Relaxed structures: Gd3Si5 on CdSe(10-10)

The contact is strained to fit the semiconductor's face, in one or more orientations, and the learned potential PET-MAD chose the terminations. DFT then relaxed each cell, with the semiconductor's middle held.

A periodic cell with two interfaces (Cd26Gd15Se29Si18), relaxed in r2SCAN:
88
Lattice="4.3461 7.0889 0 -4.3461 7.0889 0 1.7272 0.2318 38.5038" pbc="T T T"
Se 0 0.879 0.627
Cd 0 3.544 0.627
Se 0 7.968 0.627
Cd 0 10.633 0.627
Se 0 4.424 3.137
Cd 0 7.088 3.137
Cd 4.346 7.089 3.137
Se 0 11.513 3.137
Cd 2.173 3.544 4.391
Se -2.173 7.968 4.391
Se 2.173 7.968 4.391
Cd 2.173 10.633 4.391
Se -2.172 4.393 6.907
Se 2.139 4.429 6.869
Cd -2.125 7.044 6.861
Cd 2.21 7.076 6.867
Se 0.045 0.868 8.139
Se 0.04 7.978 8.148
Cd -0.036 10.678 8.127
Cd 0.023 3.545 8.174
Cd -0.202 6.868 10.507
Cd 4.108 6.873 10.501
Se -0.51 11.431 10.585
Se -0.203 4.322 10.669
Gd 1.758 10.222 11.674
Se -0.251 8.303 12.652
Se 3.779 8.263 12.652
Cd 0.505 4.208 13.647
Se 1.908 11.964 13.715
Cd -0.84 11.4 14.153
Gd -2.598 7.743 14.576
Gd 1.732 7.619 14.678
Si -0.433 9.028 16.226
Si -0.44 6.511 16.341
Si 3.913 6.462 16.297
Si 3.905 8.987 16.265
Gd 1.755 11.393 16.54
Gd 1.681 4.297 16.596
Gd -2.614 7.837 18.223
Si -0.468 3.109 18.32
Gd 1.73 7.848 18.251
Si -0.428 10.212 18.299
Si -0.447 5.561 18.544
Si 3.887 5.561 18.524
Gd 1.72 4.118 20.214
Si -0.441 8.781 20.199
Si 3.892 8.755 20.212
Gd 1.725 11.225 20.218
Si -0.451 5.507 21.92
Si 3.906 5.533 21.889
Si -0.451 3.082 22.149
Si -0.448 10.188 22.145
Gd -2.618 7.835 22.215
Gd 1.723 7.833 22.215
Gd 1.725 4.265 23.942
Gd 1.728 11.346 23.951
Si -0.457 6.49 24.101
Si 3.894 6.5 24.083
Si -0.45 8.945 24.177
Si 3.894 8.948 24.19
Gd -2.623 7.569 25.978
Gd 1.72 7.568 25.973
Se 1.722 4.74 26.754
Se 1.722 11.831 26.759
Se -0.451 8.177 27.825
Se 3.892 8.174 27.825
Cd -0.45 3.752 27.913
Cd -0.452 10.844 27.915
Cd -0.448 7.303 30.327
Cd 3.898 7.303 30.328
Se -0.447 4.646 30.417
Se 3.899 4.647 30.419
Se 1.725 1.088 31.604
Cd 1.726 3.74 31.616
Se 1.725 8.177 31.604
Cd 1.726 10.83 31.616
Se 1.727 4.656 34.113
Cd -2.619 7.32 34.113
Cd 1.727 7.32 34.113
Se 1.727 11.745 34.113
Cd -0.446 3.776 35.367
Se -0.446 8.2 35.367
Se 3.9 8.2 35.367
Cd -0.446 10.865 35.367
Se -0.446 4.656 37.877
Se 3.9 4.656 37.877
Cd -0.446 7.32 37.877
Cd 3.9 7.32 37.877

A periodic cell with two interfaces (Cd25Gd20Se28Si26), relaxed in r2SCAN:
99
Lattice="4.3461 7.0889 0 -4.3461 7.0889 0 -0.0028 -1.2637 41.2247" pbc="T T T"
Se 0 0.879 0.627
Cd 0 3.544 0.627
Se 0 7.968 0.627
Cd 0 10.633 0.627
Cd 0 0 3.136
Se 0 4.424 3.136
Cd 0 7.088 3.136
Se 0 11.513 3.136
Cd -2.173 3.544 4.391
Cd 2.173 3.544 4.391
Se -2.173 7.968 4.391
Se 2.173 7.968 4.391
Se -2.176 4.529 6.779
Se 2.17 4.372 6.878
Cd 2.171 7.041 6.881
Cd -2.176 7.186 6.983
Cd -0.043 3.551 8.112
Cd 0.037 10.637 8.108
Se -0.106 0.849 8.331
Se 0.1 7.936 8.331
Gd 2.169 8.773 10.247
Cd -0.289 4.782 10.48
Cd 0.293 11.874 10.473
Se 2.169 6.175 11.414
Se -2.175 6.492 11.551
Se -0.369 2.506 12.52
Se 0.36 9.595 12.519
Cd -2.178 9.131 12.66
Gd 0.086 6.682 13.495
Gd 4.254 6.679 13.495
Si 2.168 5.224 15.113
Si -2.179 5.333 15.15
Si -2.176 7.8 15.196
Si 2.171 7.703 15.293
Gd -0.054 3.026 15.401
Gd 0.046 10.115 15.401
Gd 0.016 -0.471 17.187
Gd -0.023 6.618 17.186
Si -2.178 8.929 17.244
Si 2.17 4.239 17.251
Si -2.176 4.278 17.25
Si 2.168 8.926 17.29
Gd 0.005 3.175 19.094
Si -2.177 5.683 19.149
Si 2.169 5.699 19.13
Gd -0.013 10.263 19.094
Si -2.179 8.123 19.498
Si 2.168 8.169 19.592
Gd -0.006 -0.477 21.005
Si -2.179 4.21 21.019
Si 2.168 4.21 21.001
Gd -0.003 6.612 21.005
Si -2.178 8.112 22.495
Si 2.168 8.123 22.518
Gd -0.02 3.21 22.938
Si -2.175 5.666 22.903
Si 2.171 5.677 22.876
Gd 0.008 10.298 22.938
Si -2.179 8.919 24.734
Si 2.168 8.983 24.748
Gd -0.042 -0.351 24.768
Si -2.181 4.29 24.846
Si 2.167 4.268 24.758
Gd 0.034 6.737 24.767
Gd 0.035 3.043 26.556
Gd -0.046 10.132 26.557
Si 2.168 5.622 26.691
Si -2.177 7.703 26.741
Si 2.167 8.069 26.92
Si -2.18 5.177 27.101
Gd -0.007 -0.266 28.521
Gd -0.004 6.819 28.521
Cd 2.173 4.217 28.874
Se 0.213 2.482 29.515
Se -0.22 9.564 29.516
Gd -2.179 3.766 29.725
Se 2.169 6.372 30.462
Se -2.18 6.397 30.62
Cd -2.178 8.959 31.268
Se -2.176 3.047 32.801
Cd 2.171 5.793 33.01
Cd -2.176 5.645 33.269
Se 2.17 3.157 33.446
Se -0.03 -0.411 34.314
Se 0.024 6.678 34.313
Cd -0.168 2.25 34.353
Cd 0.162 9.34 34.352
Se -0.003 3.16 36.834
Cd -0.003 5.825 36.834
Se -0.003 10.249 36.834
Cd -0.003 12.914 36.834
Se -2.176 6.705 38.088
Se 2.17 6.705 38.088
Cd -2.176 9.369 38.088
Cd 2.17 9.369 38.088
Se -2.176 3.16 40.597
Se 2.17 3.16 40.597
Cd -2.176 5.825 40.597
Cd 2.17 5.825 40.597
